Relaxed point defects in Ba3Ti2O7 (Fmm2)

Each is one defect in a periodic cell, named by the atoms that it adds and removes. Nearby atoms may have rearranged, and its site needn't be the most stable one. Unless it was free, the lattice is the bulk crystal's, which may come from another functional.

O in place of one Ti atom (Ba27O64Ti17, charge -1, atomic moments summing to 0.9 μB), loosely relaxed in r2SCAN:
108
Lattice="-8.545 0 8.5707 -8.545 0 -8.5707 -8.545 -10.6186 0" pbc="T T T"
Ba -17.123 -10.583 -8.496
O -9.965 -2.08 -7.109
O -15.9 -8.363 -6.871
O -16.829 -8 -5.953
Ti -8.534 -2.042 -5.788
Ba -19.818 -10.558 -5.734
Ba -14.319 -10.592 -5.658
O -11.394 -6.671 -5.661
Ba -11.372 -3.912 -5.707
O -8.526 -0.251 -5.67
Ba -14.114 -6.685 -5.631
O -14.246 -3.964 -5.637
O -12.768 -8.615 -4.205
O -7.083 -2.073 -4.207
O -12.802 -2.001 -4.218
O -10.01 -2.048 -4.209
O -15.499 -8.579 -4.075
O -18.632 -8.548 -4.12
Ba -17.071 -10.562 -2.971
Ti -19.932 -8.588 -2.914
Ti -14.168 -8.578 -2.855
Ba -17.063 -6.785 -2.853
Ba -8.55 -3.911 -2.87
Ti -11.389 -1.996 -2.926
Ti -5.688 -2.025 -2.907
Ba -11.374 -6.704 -2.842
O -8.54 -6.668 -2.809
O -14.186 -6.61 -2.759
O -17.083 -3.983 -2.817
Ba -14.238 -3.891 -2.832
O -11.423 -3.946 -2.772
O -5.678 -0.056 -2.787
O -11.407 -0.014 -2.785
Ba -2.854 -0.019 -2.841
O -12.842 -8.633 -1.368
O -10.011 -8.616 -1.442
O -4.254 -2.05 -1.362
O -9.949 -2 -1.363
O -7.147 -2.018 -1.362
O -21.396 -8.624 -1.347
O -18.507 -8.625 -1.338
O -15.689 -8.621 -1.325
O -15.659 -2 -1.341
O -12.869 -1.967 -1.325
Ti -22.693 -8.597 -0.11
Ti -17.083 -8.624 -0.052
Ba -8.591 -6.691 -0.105
Ti -8.544 -2.006 -0.09
Ti -2.836 -2.024 -0.056
Ti -11.364 -8.574 -0.048
Ba -19.914 -6.708 0.028
O -17.104 -6.677 0.043
Ba -14.246 -6.72 0.021
O -11.46 -6.608 -0.023
O -19.953 -3.998 0.05
O -14.232 -3.962 0.048
Ba -17.101 -3.94 0.007
Ba -11.404 -3.891 -0.004
Ba -5.692 -3.919 0.012
Ti -14.277 -2.047 -0.029
O -2.872 -0.054 0.024
Ba -11.388 -0.024 0.011
Ba -5.683 -0.01 -0.003
O -5.709 -6.67 0.101
O -8.557 -3.961 0.07
O -8.551 -0.017 0.063
O -22.863 -10.539 0.153
O -10.142 -8.576 1.288
O -21.403 -8.614 1.518
O -18.566 -8.64 1.496
O -15.671 -8.633 1.516
O -12.882 -8.618 1.484
O -15.66 -2.089 1.471
O -12.809 -2.009 1.514
O -10.002 -2.002 1.509
O -7.092 -2.01 1.506
O -4.287 -2.015 1.506
O -8.384 -6.578 2.721
Ti -19.936 -8.639 2.822
Ti -14.23 -8.623 2.81
Ba -11.378 -6.785 2.847
Ba -8.531 -3.828 2.849
Ti -11.421 -2.033 2.804
Ti -5.661 -2.006 2.797
Ba -17.093 -6.743 2.867
O -14.228 -6.673 2.918
O -17.091 -4.087 2.931
O -11.369 -3.982 2.906
Ba -14.246 -3.939 2.883
O -11.411 -0.007 2.92
Ba -8.542 -0.013 2.854
O -5.691 -0.014 2.923
O -18.479 -8.638 4.323
O -12.833 -2.031 4.345
O -15.692 -8.637 4.373
O -12.836 -8.62 4.351
O -9.943 -2.009 4.363
O -7.152 -2.001 4.369
Ti -17.11 -8.638 5.654
Ba -14.255 -6.712 5.697
Ba -11.399 -3.931 5.725
Ti -8.554 -2.033 5.671
Ba -5.707 -0.018 5.711
O -11.447 -6.635 5.823
O -14.24 -3.995 5.789
O -8.546 -0.003 5.794
O -9.979 -2.03 7.207
O -15.66 -8.603 7.271

O in place of one Ti atom (Ba27O64Ti17, charge -3, atomic moments summing to 0.9 μB), relaxed in r2SCAN:
108
Lattice="-8.545 0 8.5707 -8.545 0 -8.5707 -8.545 -10.6186 0" pbc="T T T"
Ba -17.09 -10.559 -8.431
O -15.47 -8.583 -7.228
O -9.964 -2.11 -7.103
Ti -8.547 -2.073 -5.778
Ba -19.813 -10.554 -5.709
Ba -14.366 -10.552 -5.709
Ba -14.039 -6.794 -5.699
O -11.334 -6.688 -5.66
O -16.424 -6.248 -5.68
O -14.212 -3.959 -5.656
Ba -11.366 -3.941 -5.704
O -8.544 -0.285 -5.658
O -12.757 -8.645 -4.21
O -10 -2.098 -4.214
O -7.089 -2.098 -4.215
O -12.799 -2.03 -4.229
O -18.678 -8.604 -4.108
O -15.501 -8.604 -4.106
Ba -17.09 -10.563 -2.988
Ba -17.091 -6.811 -2.977
Ti -20 -8.584 -2.883
Ti -14.179 -8.583 -2.881
Ti -11.395 -2.03 -2.921
Ti -5.695 -2.029 -2.925
Ba -11.363 -6.738 -2.824
O -8.545 -6.685 -2.771
O -14.174 -6.634 -2.769
O -17.09 -3.981 -2.8
O -11.407 -4.009 -2.789
Ba -14.248 -3.928 -2.85
Ba -8.545 -3.95 -2.843
O -11.402 -0.081 -2.803
O -5.689 -0.082 -2.802
Ba -14.239 -0.017 -2.827
Ba -2.851 -0.016 -2.828
O -21.345 -8.668 -1.373
O -12.835 -8.668 -1.373
O -9.99 -8.63 -1.394
O -12.842 -2.056 -1.36
O -4.247 -2.055 -1.361
O -9.945 -2.032 -1.376
O -7.148 -2.031 -1.377
O -18.494 -8.645 -1.346
O -15.686 -8.643 -1.346
O -15.659 -2.041 -1.348
Ti -17.09 -8.627 -0.076
Ti -8.546 -2.007 -0.106
Ti -22.817 -8.579 -0.015
Ti -11.362 -8.582 -0.014
Ba -19.92 -6.749 -0.007
O -17.088 -6.692 0.042
Ba -14.255 -6.749 0
O -11.478 -6.63 -0.02
O -5.611 -6.628 -0.018
Ba -17.092 -3.96 -0.003
Ba -11.395 -3.926 0.009
Ba -5.7 -3.924 0.004
Ti -14.264 -2.034 -0.045
Ti -2.826 -2.035 -0.05
O -14.234 -0.075 0.045
O -2.857 -0.075 0.044
Ba -11.411 -0.02 -0.02
O -8.546 -0.04 0.04
Ba -5.68 -0.02 -0.02
O -19.958 -4.017 0.053
O -14.224 -4.017 0.052
O -8.548 -3.962 0.074
Ba -8.544 -6.795 0.167
O -10.164 -8.584 1.342
O -21.26 -8.653 1.48
O -18.504 -8.672 1.5
O -15.676 -8.672 1.5
O -12.918 -8.655 1.48
O -15.671 -2.111 1.467
O -12.82 -2.017 1.507
O -10.027 -1.984 1.491
O -7.064 -1.984 1.492
O -4.272 -2.017 1.507
Ti -19.893 -8.669 2.813
Ti -14.284 -8.67 2.812
Ti -11.452 -2.023 2.798
Ti -5.638 -2.023 2.801
Ba -17.09 -6.768 2.872
Ba -11.598 -6.792 2.868
O -14.301 -6.689 2.913
O -9.212 -6.244 2.889
O -17.088 -4.119 2.935
O -11.424 -3.959 2.915
Ba -14.265 -3.942 2.863
Ba -8.545 -3.685 2.866
O -11.397 -0.021 2.929
Ba -8.544 -0.018 2.865
O -5.693 -0.021 2.93
O -12.836 -2.03 4.342
O -18.47 -8.664 4.352
O -15.71 -8.663 4.353
O -12.877 -8.644 4.359
O -9.953 -1.992 4.387
O -7.138 -1.991 4.387
Ti -17.089 -8.624 5.707
Ba -11.387 -3.929 5.723
Ti -8.545 -2.013 5.705
Ba -14.272 -6.739 5.751
O -11.461 -6.635 5.797
O -14.229 -4.009 5.778
O -8.545 -0.029 5.829
O -15.646 -8.631 7.177
O -9.975 -2.039 7.222

Ba in place of one O atom (Ba28O62Ti18, charge +4), loosely relaxed in r2SCAN:
108
Lattice="-8.545 0 8.5707 -8.545 0 -8.5707 -8.545 -10.6186 0" pbc="T T T"
O -9.918 -1.993 -7.075
O -17.006 -10.39 -5.858
Ti -8.518 -2.106 -5.78
O -11.362 -6.735 -5.687
Ba -11.364 -3.935 -5.721
Ba -14.144 -6.699 -5.63
O -14.117 -3.933 -5.613
Ti -17.19 -8.576 -5.477
O -15.671 -8.609 -4.317
O -12.719 -1.937 -4.284
O -9.919 -1.943 -4.281
O -12.814 -8.656 -4.226
O -18.51 -8.571 -4.218
O -7.103 -2.029 -4.24
Ti -11.323 -1.961 -3.029
Ba -11.36 -6.729 -2.858
O -8.493 -6.742 -2.897
O -11.383 -3.899 -2.906
Ba -8.52 -3.936 -2.866
Ti -5.671 -2.075 -2.913
Ba -14.244 -0.048 -2.884
Ti -19.914 -8.69 -2.78
Ti -14.115 -8.624 -2.829
Ba -17.02 -6.703 -2.759
O -14.244 -6.685 -2.818
Ba -14.208 -3.865 -2.84
O -11.287 -0.019 -2.795
Ba -8.452 -0.05 -2.82
O -5.696 -0.035 -2.812
O -17.021 -3.953 -2.741
O -18.468 -8.68 -1.371
O -15.691 -8.656 -1.368
O -12.832 -8.632 -1.423
O -9.977 -8.604 -1.389
O -9.907 -2.057 -1.384
O -7.114 -2.054 -1.357
O -4.225 -2.027 -1.354
O -12.933 -1.887 -1.393
O -21.224 -8.717 -1.326
O -15.695 -1.949 -1.304
Ba -8.198 -6.913 -0.361
Ba -11.685 -3.717 -0.332
Ti -22.543 -8.733 -0.112
Ti -17.066 -8.659 -0.065
O -11.512 -6.592 -0.094
O -8.426 -4.09 -0.057
Ti -8.511 -2.098 -0.08
Ti -2.835 -2.056 -0.054
Ti -11.279 -8.581 -0.002
Ba -19.866 -6.719 0.042
O -17.096 -6.731 0.048
Ba -14.225 -6.737 0.004
Ba -17.078 -3.941 -0.001
O -14.291 -3.914 0.022
Ba -5.666 -3.946 0.007
Ti -14.332 -1.986 -0.028
Ba -5.664 -0.032 -0.039
Ba -0.04 -0.022 -0.002
O -11.367 -10.537 0.065
O -19.904 -3.954 0.064
Ba -11.304 -0.112 0.052
O -8.543 -0.105 0.07
O -22.841 -10.584 0.217
O -5.689 -6.846 0.17
O -9.958 -8.363 1.423
Ba -9.967 -5.381 1.45
O -21.376 -8.702 1.526
O -18.552 -8.688 1.481
O -15.686 -8.686 1.465
O -12.876 -8.613 1.523
O -9.956 -2.294 1.498
O -12.767 -2.069 1.505
O -7.031 -2.068 1.509
O -15.668 -2.008 1.505
O -4.227 -1.992 1.468
Ti -14.344 -8.713 2.746
O -8.265 -6.693 2.744
Ba -11.363 -10.601 2.804
Ti -19.915 -8.646 2.796
Ba -17.092 -6.743 2.838
Ti -11.369 -2.103 2.787
Ti -5.58 -1.99 2.764
Ba -8.557 -0.105 2.821
O -17.085 -3.962 2.874
Ba -14.229 -3.939 2.856
O -11.338 -0.138 2.892
O -5.678 -0.027 2.88
O -14.337 -6.744 2.966
O -11.465 -4.095 3.018
Ba -14.185 -0.075 2.953
Ba -11.799 -6.894 3.213
Ba -8.179 -3.758 3.176
O -18.505 -8.686 4.305
O -15.711 -8.724 4.298
O -12.831 -2.061 4.367
O -9.9 -2.069 4.382
O -7.075 -1.955 4.447
O -12.798 -8.738 4.489
Ti -17.122 -8.713 5.542
Ba -14.264 -6.784 5.693
Ba -11.371 -3.942 5.736
Ti -8.559 -1.997 5.736
Ba -11.402 -0.046 5.717
O -11.389 -6.742 5.832
O -14.239 -4.004 5.774
O -8.574 -0.009 5.781
O -15.487 -8.747 7.218
O -9.97 -1.998 7.223

Ba in place of one O atom (Ba28O62Ti18, charge +3, atomic moments summing to 0.9 μB), loosely relaxed in r2SCAN:
108
Lattice="-8.545 0 8.5707 -8.545 0 -8.5707 -8.545 -10.6186 0" pbc="T T T"
O -9.919 -1.995 -7.077
O -17.007 -10.419 -5.83
Ti -8.518 -2.087 -5.771
O -11.357 -6.72 -5.698
Ba -11.356 -3.938 -5.72
Ba -14.148 -6.71 -5.635
O -14.113 -3.946 -5.614
Ti -17.201 -8.578 -5.51
O -12.793 -8.656 -4.252
O -15.656 -8.615 -4.321
O -12.724 -1.949 -4.286
O -9.923 -1.947 -4.276
O -18.503 -8.587 -4.232
O -7.103 -2.025 -4.239
Ti -11.324 -1.963 -3.022
Ba -11.369 -6.74 -2.854
O -8.49 -6.731 -2.905
O -11.39 -3.906 -2.903
Ba -8.523 -3.937 -2.872
Ti -5.67 -2.07 -2.905
Ba -14.235 -0.038 -2.885
Ti -19.885 -8.685 -2.756
Ti -14.176 -8.613 -2.814
Ba -17.028 -6.717 -2.768
O -14.229 -6.674 -2.824
Ba -14.208 -3.875 -2.836
O -11.308 -0.026 -2.809
Ba -8.459 -0.033 -2.817
O -5.686 -0.044 -2.812
O -17.02 -3.958 -2.732
O -18.467 -8.675 -1.389
O -15.658 -8.648 -1.4
O -12.815 -8.631 -1.42
O -9.964 -8.619 -1.416
O -9.917 -2.055 -1.389
O -7.111 -2.056 -1.361
O -4.226 -2.036 -1.353
O -12.934 -1.892 -1.389
O -21.244 -8.708 -1.344
O -15.697 -1.951 -1.304
Ba -8.234 -6.916 -0.365
Ba -11.676 -3.734 -0.323
Ti -22.543 -8.726 -0.111
O -11.495 -6.593 -0.097
O -8.423 -4.096 -0.071
Ti -8.512 -2.086 -0.074
Ti -17.067 -8.634 0.003
Ti -11.349 -8.589 0.007
Ba -19.873 -6.729 0.05
O -17.094 -6.711 0.04
Ba -14.234 -6.747 0.026
Ba -5.668 -3.961 0.011
Ba -17.082 -3.943 0.008
O -14.296 -3.918 0.026
Ti -2.837 -2.059 -0.047
Ti -14.336 -1.985 -0.02
Ba -5.669 -0.02 -0.027
Ba -0.048 -0.007 0.002
O -11.357 -10.564 0.061
O -19.902 -3.963 0.063
Ba -11.309 -0.085 0.052
O -8.54 -0.125 0.067
O -22.859 -10.582 0.206
O -5.714 -6.843 0.172
O -15.664 -8.681 1.448
O -9.917 -8.377 1.429
Ba -9.962 -5.369 1.443
O -21.366 -8.697 1.498
O -18.529 -8.677 1.459
O -12.825 -8.612 1.473
O -9.955 -2.293 1.493
O -12.77 -2.063 1.5
O -7.033 -2.077 1.506
O -15.67 -2.007 1.507
O -4.227 -2.006 1.466
Ba -11.368 -10.599 2.814
Ti -14.32 -8.704 2.82
Ti -19.924 -8.631 2.846
O -8.28 -6.667 2.815
Ti -11.369 -2.096 2.793
Ti -5.581 -1.994 2.77
Ba -8.549 -0.083 2.83
Ba -17.082 -6.754 2.854
O -14.324 -6.724 2.944
O -17.084 -3.953 2.88
Ba -14.23 -3.938 2.861
Ba -14.187 -0.055 2.946
O -11.333 -0.145 2.884
O -5.671 -0.039 2.86
O -11.47 -4.094 3.022
Ba -11.774 -6.912 3.21
Ba -8.175 -3.761 3.186
O -18.503 -8.685 4.292
O -15.711 -8.721 4.277
O -12.853 -8.734 4.421
O -12.829 -2.06 4.365
O -9.9 -2.071 4.382
O -7.064 -1.956 4.445
Ti -17.128 -8.714 5.583
Ba -14.254 -6.788 5.696
Ba -11.371 -3.947 5.739
Ti -8.561 -1.998 5.745
Ba -11.41 -0.034 5.721
O -11.402 -6.734 5.832
O -14.235 -4.008 5.775
O -8.568 -0.021 5.771
O -15.51 -8.741 7.189
O -9.967 -2.005 7.219

Ti in place of one O atom (Ba27O62Ti19, charge +2), loosely relaxed in r2SCAN:
108
Lattice="-8.545 0 8.5707 -8.545 0 -8.5707 -8.545 -10.6186 0" pbc="T T T"
O -15.523 -8.609 -7.099
O -9.964 -1.994 -7.099
Ti -8.566 -2.041 -5.766
Ti -16.777 -8.86 -5.747
Ba -14.132 -6.701 -5.702
O -11.399 -6.655 -5.661
O -14.238 -3.956 -5.672
Ba -11.381 -3.905 -5.701
Ba -11.412 -0.025 -5.664
O -8.548 -0.077 -5.595
O -18.603 -8.298 -4.578
O -15.627 -8.549 -4.259
O -12.8 -8.605 -4.247
O -12.789 -2.009 -4.225
O -9.983 -2.023 -4.226
O -7.086 -2.003 -4.22
Ba -11.387 -10.614 -2.853
O -19.884 -10.526 -2.884
Ba -11.362 -6.724 -2.896
Ba -8.529 -3.892 -2.862
Ti -11.38 -2.063 -2.89
Ti -5.689 -2.009 -2.886
Ba -14.241 -0.015 -2.856
O -14.212 -10.579 -2.795
Ti -20.055 -8.593 -2.797
Ti -14.223 -8.569 -2.816
Ba -17.115 -6.719 -2.827
O -8.549 -6.671 -2.832
O -14.209 -6.641 -2.822
O -17.085 -3.951 -2.821
O -11.381 -3.959 -2.798
Ba -14.231 -3.917 -2.844
Ba -8.533 -0.01 -2.812
O -18.471 -8.593 -1.454
O -21.323 -8.623 -1.397
O -15.643 -8.594 -1.412
O -10.027 -8.54 -1.369
O -15.604 -2.029 -1.393
O -12.791 -1.988 -1.387
O -9.943 -1.998 -1.392
O -7.117 -1.99 -1.391
O -4.242 -2.005 -1.36
O -12.76 -8.487 -1.322
Ba -8.403 -6.694 -0.15
Ti -14.188 -2.024 -0.07
Ti -8.538 -2.007 -0.055
Ba -17.02 -0.079 -0.078
O -17.072 -10.617 0.015
O -11.442 -10.57 0.038
Ti -11.374 -8.731 -0.016
Ti -22.749 -8.638 0.008
Ti -17.101 -8.592 -0.017
Ba -19.918 -6.702 0.017
O -17.046 -6.659 0.008
O -5.647 -6.672 0.025
Ba -17.059 -3.905 -0.01
O -8.511 -3.937 0.015
Ba -5.689 -3.894 -0.004
Ti -2.836 -2.067 -0.019
O -14.204 -0.002 0.035
Ba -11.355 0.001 -0.002
Ba -5.71 -0.006 0.002
Ba -14.263 -6.716 0.061
O -19.93 -3.951 0.061
O -14.195 -3.95 0.055
Ba -11.343 -3.927 0.064
O -11.023 -6.628 0.741
O -9.731 -8.926 1.305
O -18.495 -8.603 1.433
O -15.635 -8.638 1.446
O -21.299 -8.622 1.455
O -15.692 -1.992 1.476
O -12.782 -1.985 1.47
O -9.964 -1.993 1.461
O -7.083 -1.996 1.481
O -4.278 -1.999 1.49
O -12.786 -8.548 1.572
Ti -10.179 -7.475 2.301
Ba -17.091 -10.615 2.84
Ti -14.278 -8.677 2.833
Ti -19.932 -8.609 2.843
Ba -8.566 -3.855 2.837
Ba -14.345 -3.782 2.848
Ti -5.69 -2.055 2.81
Ti -11.387 -1.975 2.813
O -19.912 -10.602 2.898
O -14.234 -10.591 2.909
Ba -17.108 -6.714 2.863
O -14.487 -6.622 2.907
O -17.107 -3.951 2.893
O -11.372 -3.858 2.917
Ba -14.145 -0.03 2.89
Ba -12.181 -6.208 3.373
O -15.718 -8.652 4.328
O -18.496 -8.626 4.32
O -12.821 -1.974 4.343
O -9.927 -1.98 4.337
O -7.128 -2.002 4.326
O -12.894 -8.551 4.392
Ti -8.523 -2.03 5.643
Ti -17.091 -8.646 5.653
O -14.214 -3.953 5.743
Ba -14.368 -6.732 5.826
O -11.417 -6.619 5.818
Ba -11.37 -3.831 5.775
O -8.555 0 5.775
O -15.624 -8.639 7.185
O -9.985 -2.002 7.217

Ti in place of one O atom (Ba27O62Ti19, charge +4), loosely relaxed in r2SCAN:
108
Lattice="-8.545 0 8.5707 -8.545 0 -8.5707 -8.545 -10.6186 0" pbc="T T T"
Ti -15.971 -10.093 -7.366
O -9.961 -1.972 -7.078
Ti -8.562 -2.025 -5.775
O -16.76 -10.543 -5.657
O -11.356 -6.629 -5.652
Ba -11.399 -3.889 -5.68
Ba -14.162 -6.649 -5.62
O -14.21 -3.932 -5.649
Ti -17.088 -8.46 -5.449
O -18.533 -8.607 -4.28
O -9.952 -1.933 -4.264
O -12.819 -8.565 -4.168
O -15.628 -8.526 -4.18
O -12.779 -1.954 -4.221
O -7.086 -2.025 -4.211
Ti -19.995 -8.597 -2.885
Ti -14.239 -8.553 -2.855
Ba -11.406 -6.653 -2.862
O -17.048 -3.977 -2.856
Ba -14.208 -3.875 -2.851
Ba -8.575 -3.911 -2.856
Ti -5.748 -2.085 -2.87
Ti -11.385 -1.954 -2.94
O -19.92 -10.592 -2.801
O -14.238 -10.577 -2.759
O -14.232 -6.612 -2.76
O -11.388 -3.891 -2.811
Ba -8.518 -0.003 -2.825
Ba -17.083 -6.652 -2.744
O -8.484 -6.718 -2.733
O -10.079 -8.624 -1.463
O -21.393 -8.621 -1.413
O -18.484 -8.598 -1.363
O -12.862 -8.539 -1.363
O -15.666 -1.966 -1.39
O -9.958 -1.978 -1.379
O -7.165 -2.013 -1.383
O -15.679 -8.576 -1.346
O -4.343 -2.059 -1.329
O -12.885 -1.921 -1.326
Ti -11.53 -8.608 -0.152
Ti -17.098 -8.612 -0.068
Ti -8.578 -2.029 -0.079
O -17.092 -10.588 0.049
O -11.508 -10.563 0.03
Ti -22.57 -8.485 0.025
Ba -19.855 -6.665 0.016
Ba -8.586 -6.729 -0.013
Ba -17.117 -3.874 -0.013
Ba -11.41 -3.899 -0.028
O -8.573 -3.936 0.025
Ba -5.782 -3.946 0.026
Ti -3.019 -2.148 -0.035
Ti -14.28 -2.01 -0.049
Ba -11.371 -0.013 0.021
Ba -5.744 -0.008 0.005
Ba -14.28 -6.666 0.054
O -11.324 -6.719 0.134
O -5.705 -6.65 0.124
O -17.082 -6.626 0.064
O -20.008 -3.998 0.102
O -14.314 -3.885 0.104
O -22.813 -10.559 0.381
O -9.174 -8.876 1.395
O -15.74 -1.754 1.436
O -21.306 -8.556 1.517
O -18.509 -8.579 1.488
O -15.612 -8.589 1.52
O -12.772 -8.596 1.507
O -12.782 -2.016 1.523
O -9.985 -2.014 1.456
O -7.089 -2.005 1.488
O -4.287 -2.011 1.476
Ba -11.391 -10.607 2.818
Ti -19.875 -8.559 2.79
Ti -14.231 -8.612 2.802
Ba -17.036 -6.672 2.826
O -17.026 -3.892 2.835
Ba -8.528 -3.935 2.793
Ti -11.356 -2.07 2.766
Ti -5.715 -2.018 2.796
Ba -8.532 -0.005 2.816
O -19.88 -10.59 2.921
O -14.218 -10.599 2.921
Ba -11.44 -6.677 2.865
O -14.207 -6.649 2.944
O -8.466 -6.632 2.875
O -11.372 -3.979 2.88
Ba -14.227 -3.884 2.874
Ba -13.973 -0.05 3.133
O -18.501 -8.544 4.287
O -9.926 -2.053 4.285
O -7.124 -2.018 4.308
O -15.67 -8.599 4.41
O -12.778 -8.613 4.361
O -12.827 -2.047 4.397
Ti -8.54 -2.121 5.532
O -17.12 -10.589 5.635
Ti -17.214 -8.606 5.55
Ba -11.473 -0.049 5.644
Ba -14.282 -10.615 5.709
Ba -14.268 -6.691 5.687
Ba -11.441 -3.952 5.671
O -11.38 -6.687 5.771
O -14.279 -3.988 5.785
O -10.153 -2.176 7.093
O -15.743 -8.862 7.957
Ba -9.074 -0.251 8.053

Ti in place of one O atom (Ba27O62Ti19, charge +6), loosely relaxed in r2SCAN:
108
Lattice="-8.545 0 8.5707 -8.545 0 -8.5707 -8.545 -10.6186 0" pbc="T T T"
O -15.652 -8.63 -7.125
O -9.045 -0.278 -6.093
Ti -17.101 -8.415 -6
Ba -14.171 -6.706 -5.714
O -11.42 -6.668 -5.684
Ba -11.454 -3.92 -5.69
O -14.209 -3.988 -5.622
Ti -8.311 -2.106 -5.613
O -18.759 -8.691 -4.634
Ti -18.038 -10.355 -4.389
O -16.378 -9.306 -4.402
O -12.882 -8.663 -4.283
O -7.077 -2.011 -4.276
O -9.8 -1.771 -4.251
O -12.727 -1.964 -4.222
O -19.531 -10.539 -3.055
O -14.345 -6.798 -2.962
Ti -20.093 -8.572 -2.878
Ba -11.388 -6.698 -2.913
O -11.285 -3.891 -2.895
Ti -5.583 -2.101 -2.902
Ti -11.435 -2.04 -2.858
Ba -17.068 -6.833 -2.837
O -8.558 -6.66 -2.834
O -17.068 -3.982 -2.795
Ba -14.257 -3.943 -2.845
Ba -8.53 -3.913 -2.787
O -5.672 -0.044 -2.808
Ti -14.099 -8.68 -2.691
Ba -8.227 -0.18 -2.177
O -4.252 -2.1 -1.461
O -12.738 -1.933 -1.454
O -21.31 -8.68 -1.445
O -18.427 -8.639 -1.377
O -15.593 -8.637 -1.386
O -12.794 -8.638 -1.422
O -10.022 -8.615 -1.429
O -15.604 -2.004 -1.382
O -9.9 -2.056 -1.29
O -7.062 -2.15 -1.259
Ba -8.508 -6.675 -0.155
Ti -2.964 -2.013 -0.193
Ti -22.792 -8.619 -0.078
Ti -11.326 -8.519 -0.059
O -11.437 -6.663 -0.055
Ba -17.045 -3.957 -0.061
Ti -14.265 -1.988 -0.065
Ba -19.929 -6.699 0.011
O -17.071 -6.651 0.023
Ba -14.275 -6.706 0.001
O -5.642 -6.716 -0.003
Ba -5.682 -3.973 0.05
O -14.184 -3.912 0.008
Ba -11.42 -3.92 0.001
O -14.206 -0.013 0.031
Ba -11.355 -0.012 0.029
Ti -17.171 -8.554 0.06
O -8.551 -4.05 0.111
Ti -8.569 -2.187 0.108
O -2.81 -0.111 0.058
Ba -5.712 -0.024 0.098
O -19.767 -3.86 0.188
O -8.488 -0.006 0.213
O -9.957 -8.5 1.306
O -12.887 -8.586 1.436
O -4.287 -2.059 1.438
O -15.712 -1.999 1.449
O -21.323 -8.631 1.455
O -18.524 -8.576 1.459
O -15.679 -8.554 1.491
O -9.96 -2.073 1.515
O -7.119 -2.121 1.533
O -12.78 -2.007 1.487
Ba -11.825 -10.616 2.65
Ti -19.998 -8.61 2.811
Ti -14.354 -8.545 2.799
Ba -11.502 -6.691 2.809
Ba -14.15 -3.955 2.808
O -17.258 -3.87 2.786
Ti -5.795 -2.087 2.845
Ti -11.406 -2.029 2.789
Ba -22.738 -10.607 2.853
Ba -17.153 -6.666 2.867
O -8.457 -6.662 2.915
O -14.262 -6.646 2.901
O -11.409 -3.968 2.913
Ba -8.575 -3.972 2.937
O -11.381 -0.021 2.881
Ba -8.572 -0.017 2.874
O -5.804 -0.032 2.875
O -18.518 -8.605 4.318
O -15.714 -8.587 4.302
O -7.111 -2.059 4.349
O -12.821 -2.031 4.337
O -12.871 -8.644 4.363
O -9.939 -2.04 4.378
Ti -17.129 -8.613 5.593
O -17.078 -10.609 5.727
Ba -14.299 -6.701 5.692
O -11.321 -6.722 5.671
O -14.241 -3.973 5.688
Ba -11.325 -3.986 5.666
Ti -8.568 -2.055 5.664
Ba -11.347 -0.01 5.663
Ba -5.767 -0.017 5.674
O -15.606 -8.626 7.185
O -9.948 -2.02 7.233
Ba -17.074 -10.602 8.442
